Relaxed point defects in PbGeS2 (P21/c)

Each is one defect in a periodic cell, named by the atoms that it adds and removes. Nearby atoms may have rearranged, and its site needn't be the most stable one. Unless it was free, the lattice is the bulk crystal's, which may come from another functional.

Ge in place of one S atom (Ge17Pb16S31, charge -1, atomic moments summing to 0.6 μB), relaxed in r2SCAN+rVV10:
64
Lattice="7.7882 -8.7453 0.2567 -7.7882 -8.7453 -0.2567 7.5936 0 -10.8925" pbc="T T T"
Pb 4.867 -8.115 -9.893
Pb 4.841 -12.59 -9.743
Pb 4.792 -3.899 -9.654
Ge 0.823 -7.981 -9.626
S 2.627 -10.959 -9.484
Pb 12.656 -8.22 -9.482
Ge 8.722 -7.937 -9.474
S 2.644 -6.445 -9.458
Ge 8.604 -12.35 -9.372
Ge 6.88 -6.215 -9.431
S 6.808 -15.113 -9.188
S 10.446 -10.857 -9.173
S 6.804 -10.705 -9.232
S 10.593 -6.426 -9.181
Ge 8.517 -3.775 -9.221
S 6.803 -2.065 -9.174
S 0.705 -8.594 -7.284
Ge -1.114 -10.216 -7.089
S 4.814 -8.644 -7.106
S 8.487 -8.518 -7.104
S 4.817 -13.047 -7.004
S 8.471 -12.934 -7.014
S 4.744 -4.245 -6.951
Ge 6.677 -10.133 -6.895
Ge 6.618 -5.766 -6.944
S 8.476 -4.2 -6.888
Ge 6.673 -14.548 -6.815
Pb 2.715 -10.415 -6.773
S 12.606 -8.705 -6.764
Pb 2.657 -14.822 -6.709
Pb 2.633 -6.058 -6.724
Pb 10.385 -10.394 -6.448
Pb -2.85 -7.065 -4.447
Pb 4.968 -11.442 -4.171
Pb 5.004 -7.053 -4.249
Pb 4.916 -2.684 -4.172
S -5.001 -8.811 -4.091
Ge 0.934 -7.313 -4.088
Ge 0.929 -11.636 -4.047
Ge 0.888 -2.963 -4.029
S -0.886 -13.264 -3.858
S 2.79 -13.161 -3.869
S -0.902 -8.921 -3.886
S 2.804 -8.798 -3.914
S 2.779 -4.464 -3.872
Ge 8.732 -7.293 -3.774
S -0.903 -4.563 -3.844
S 6.926 -8.918 -3.61
S 0.796 -15.484 -1.673
S 0.791 -11.1 -1.678
S -2.886 -11.035 -1.696
S 0.813 -6.809 -1.724
S -2.918 -6.663 -1.726
S 0.765 -2.439 -1.665
Ge -1.019 -13.848 -1.518
Ge -1.037 -9.491 -1.527
S 4.92 -6.625 -1.478
S 4.927 -11.028 -1.435
Ge -1.017 -5.265 -1.378
Ge 6.772 -9.525 -1.257
Pb -5.045 -9.319 -1.306
Pb 2.769 -4.9 -1.168
Pb 2.747 -13.607 -1.145
Pb 2.759 -9.243 -1.127
